Relaxed structures: Pmc21 AlGaN2(010) [wurtzite (10-10)] on Cmc21 Si2N2O(110)

3 cells of AlGaN2(010) on 2 of Si2N2O(110), with [001] along [1-10]; the film is strained by +2.9% and +2.5% in the plane and −1.6% along its normal. The learned potential PET-MAD placed the film on the substrate, for up to three pairs of terminations. DFT then relaxed up to 6 Å on each side of the interface, with the rest of the substrate held and the rest of the film rigid, and the same atoms of each slab alone.

The strained slab of Pmc21 AlGaN2(010) [wurtzite (10-10)] alone (24 Al, 24 Ga and 48 N atoms), relaxed in r2SCAN+rVV10:
96
Lattice="0 5.2174 0 -9.6977 0 0 0 0 33.6" pbc="T T F"
N -6.765 0.325 7.128
N -3.533 0.325 7.128
N -0.3 0.325 7.128
Ga -6.765 3.731 7.291
Ga -3.533 3.731 7.291
Ga -0.3 3.731 7.291
Al -8.381 0.934 7.808
Al -5.149 0.934 7.808
Al -1.916 0.934 7.808
N -8.381 2.869 7.885
N -5.149 2.869 7.885
N -1.916 2.869 7.885
N -8.381 0.286 9.661
N -5.149 0.286 9.661
N -1.917 0.286 9.661
Al -8.381 3.587 9.71
Al -5.149 3.587 9.71
Al -1.916 3.587 9.71
Ga -6.765 0.954 10.528
Ga -3.533 0.955 10.528
Ga -0.3 0.954 10.528
N -6.765 2.963 10.496
N -3.533 2.963 10.496
N -0.3 2.963 10.496
N -6.765 0.36 12.4
N -3.533 0.36 12.4
N -0.3 0.36 12.4
Ga -6.765 3.58 12.359
Ga -3.533 3.58 12.359
Ga -0.3 3.58 12.359
Al -8.382 0.967 13.232
Al -5.149 0.967 13.232
Al -1.917 0.967 13.232
N -8.381 2.889 13.254
N -5.149 2.889 13.254
N -1.916 2.889 13.254
N -8.381 0.28 14.996
N -5.149 0.28 14.996
N -1.916 0.28 14.996
Al -8.382 3.575 15.018
Al -5.149 3.575 15.018
Al -1.917 3.575 15.018
N -6.765 2.969 15.85
N -3.533 2.969 15.85
N -0.3 2.969 15.85
Ga -6.765 0.971 15.891
Ga -3.533 0.971 15.891
Ga -0.3 0.971 15.891
Ga -6.765 3.58 17.71
Ga -3.533 3.58 17.71
Ga -0.3 3.58 17.71
N -6.765 0.36 17.751
N -3.533 0.36 17.751
N -0.3 0.36 17.751
Al -8.382 0.967 18.583
Al -5.149 0.967 18.583
Al -1.917 0.967 18.583
N -8.381 2.889 18.605
N -5.149 2.889 18.605
N -1.916 2.889 18.605
N -8.381 0.28 20.346
N -5.149 0.28 20.346
N -1.916 0.28 20.346
Al -8.382 3.575 20.369
Al -5.149 3.575 20.369
Al -1.917 3.575 20.369
Ga -6.765 0.971 21.242
Ga -3.533 0.971 21.242
Ga -0.3 0.971 21.242
N -6.765 2.969 21.2
N -3.533 2.969 21.2
N -0.3 2.969 21.2
N -6.765 0.35 23.106
N -3.532 0.35 23.106
N -0.299 0.35 23.106
Ga -6.766 3.559 23.069
Ga -3.533 3.559 23.069
Ga -0.3 3.559 23.069
Al -8.381 0.978 23.884
Al -5.148 0.978 23.884
Al -1.916 0.978 23.884
N -8.382 2.893 23.943
N -5.149 2.893 23.943
N -1.916 2.893 23.943
N -8.38 0.266 25.712
N -5.148 0.266 25.712
N -1.915 0.266 25.712
Al -8.38 3.55 25.786
Al -5.148 3.55 25.786
Al -1.915 3.55 25.786
Ga -6.764 1.131 26.302
Ga -3.532 1.131 26.302
Ga -0.299 1.131 26.302
N -6.764 2.945 26.477
N -3.532 2.945 26.477
N -0.299 2.945 26.477
